Relaxed surfaces of LuCl2 (P63/mmc)

Miller indices refer to the conventional cell with roughly a = 3.6 Å, c = 13.0 Å. A slab's termination, or an adsorbate's site, needn't be the most stable one. Unless it was free, the lattice is the bulk crystal's, which may come from another functional.

A (0001) slab (16 Cl and 8 Lu atoms), relaxed in r2SCAN+D4:
24
Lattice="3.5855 0 0 0 12.4334 0 0 0 25.1978" pbc="T T F"
Cl 1.793 1.038 7.623
Cl 0 4.146 7.616
Cl 1.793 7.255 7.623
Cl 0 10.362 7.616
Lu 0 2.084 9.325
Lu 1.793 5.183 9.324
Lu 0 8.301 9.325
Lu 1.793 11.4 9.324
Cl 1.793 1.038 11.023
Cl 0 4.146 11.029
Cl 1.793 7.254 11.023
Cl 0 10.362 11.029
Cl 0 2.071 14.168
Cl 1.793 5.179 14.175
Cl 0 8.288 14.168
Cl 1.793 11.396 14.175
Lu 1.793 1.033 15.873
Lu 0 4.133 15.873
Lu 1.793 7.25 15.873
Lu 0 10.349 15.873
Cl 0 2.071 17.582
Cl 1.793 5.179 17.574
Cl 0 8.288 17.582
Cl 1.793 11.395 17.574
